Relaxed structures: Fm-3m Ni(100) on Fd-3m MgAl2O4(100)

5 cells of Ni(100) on 1 of MgAl2O4(100), with [031] along [011]; the film is strained by +3.9% and +3.9% in the plane and −4.3% along its normal. The learned potential PET-MAD placed the film on the substrate, for up to three pairs of terminations. DFT then relaxed up to 6 Å on each side of the interface, with the rest of the substrate held and the rest of the film rigid, and the same atoms of each slab alone.

The interface (Al18Mg9Ni35O36), relaxed in r2SCAN+rVV10:
98
Lattice="5.7005 0 0 0 5.7005 0 0 0 43.2" pbc="T T F"
O 1.285 3.203 6.55
O 4.088 4.568 7.098
Al 5.66 3.941 7.183
Mg 2.751 3.095 7.72
O 5.614 1.124 8.794
Al 4.183 5.614 8.832
O 2.785 1.272 8.899
O 0.094 4.374 8.924
Al 1.347 0.054 9.158
O 2.715 4.439 9.169
Mg 0.008 2.702 9.963
O 4.086 0.012 10.842
O 1.56 0.078 10.961
Al 2.87 1.448 10.986
Al 2.835 4.282 11.007
O 1.573 2.844 11.109
O 4.125 2.849 11.087
Mg 5.639 5.698 12.009
O 2.85 1.578 12.9
O 2.85 4.122 12.9
Al 1.425 2.85 13.008
Al 4.275 2.85 13.008
O 0 1.578 13.117
O 0 4.122 13.117
Mg 2.85 0 14.016
O 1.272 2.85 14.916
O 4.429 2.85 14.916
Al 0 1.425 15.024
Al 0 4.275 15.024
O 1.272 0 15.132
O 4.429 0 15.132
Mg 2.85 2.85 16.032
O 0 1.272 16.931
O 0 4.429 16.931
Al 1.425 0 17.039
Al 4.275 0 17.039
O 2.85 1.272 17.148
O 2.85 4.429 17.148
Mg 0 2.85 18.047
O 1.578 0 18.947
O 4.122 0 18.947
Al 2.85 1.425 19.055
Al 2.85 4.275 19.055
O 1.578 2.85 19.163
O 4.122 2.85 19.163
Mg 5.699 5.642 20.062
O 2.85 1.57 20.961
O 2.847 4.117 20.98
O 0.008 1.562 21.116
Al 1.43 2.848 21.085
Al 4.266 2.844 21.066
O 5.697 4.077 21.216
Mg 2.891 0.001 22.106
Al 5.678 1.331 22.927
O 1.255 2.743 23.011
O 4.405 2.765 23.023
O 4.505 5.689 23.127
Al 5.607 4.217 23.195
O 1.276 5.628 23.246
Mg 2.848 2.721 24.234
Al 1.68 5.305 24.993
O 0.14 4.195 25.065
O 2.493 1.152 25.263
Ni 4.863 2.954 26.559
Ni 3.683 0.585 26.676
Ni 1.324 1.731 26.706
Ni 2.586 3.984 26.738
Ni 0.133 5.21 26.757
Ni 1.924 0.007 28.335
Ni 5.335 1.198 28.338
Ni 3.131 2.306 28.318
Ni 0.808 3.416 28.335
Ni 4.193 4.577 28.371
Ni 3.635 0.585 29.996
Ni 1.37 1.718 29.985
Ni 4.787 2.868 30.011
Ni 2.492 3.996 29.99
Ni 0.217 5.149 29.984
Ni 1.93 0.012 31.641
Ni 5.35 1.153 31.641
Ni 3.07 2.293 31.641
Ni 0.79 3.433 31.641
Ni 4.21 4.573 31.641
Ni 3.64 0.583 33.3
Ni 1.36 1.723 33.3
Ni 4.78 2.863 33.3
Ni 2.5 4.003 33.3
Ni 0.22 5.143 33.3
Ni 1.93 0.012 34.96
Ni 5.35 1.153 34.96
Ni 3.07 2.293 34.96
Ni 0.79 3.433 34.96
Ni 4.21 4.573 34.96
Ni 3.64 0.583 36.619
Ni 1.36 1.723 36.619
Ni 4.78 2.863 36.619
Ni 2.5 4.003 36.619
Ni 0.22 5.143 36.619

The strained slab of Fm-3m Ni(100) alone (Ni35), relaxed in r2SCAN+rVV10:
35
Lattice="5.7005 0 0 0 5.7005 0 0 0 23.04" pbc="T T F"
Ni 3.626 0.564 6.617
Ni 1.346 1.704 6.617
Ni 4.766 2.844 6.617
Ni 2.486 3.984 6.617
Ni 0.206 5.124 6.617
Ni 5.336 1.134 8.193
Ni 3.056 2.274 8.193
Ni 0.776 3.414 8.193
Ni 4.196 4.554 8.193
Ni 1.916 5.694 8.193
Ni 3.626 0.564 9.868
Ni 1.346 1.704 9.868
Ni 4.766 2.844 9.868
Ni 2.486 3.984 9.868
Ni 0.206 5.125 9.868
Ni 5.336 1.134 11.52
Ni 3.056 2.274 11.52
Ni 0.776 3.414 11.52
Ni 4.196 4.554 11.52
Ni 1.916 5.694 11.52
Ni 3.626 0.564 13.18
Ni 1.346 1.704 13.18
Ni 4.766 2.844 13.18
Ni 2.486 3.984 13.18
Ni 0.206 5.125 13.18
Ni 5.336 1.134 14.839
Ni 3.056 2.274 14.839
Ni 0.776 3.414 14.839
Ni 4.196 4.554 14.839
Ni 1.916 5.694 14.839
Ni 3.626 0.564 16.499
Ni 1.346 1.704 16.499
Ni 4.766 2.844 16.499
Ni 2.486 3.984 16.499
Ni 0.206 5.125 16.499
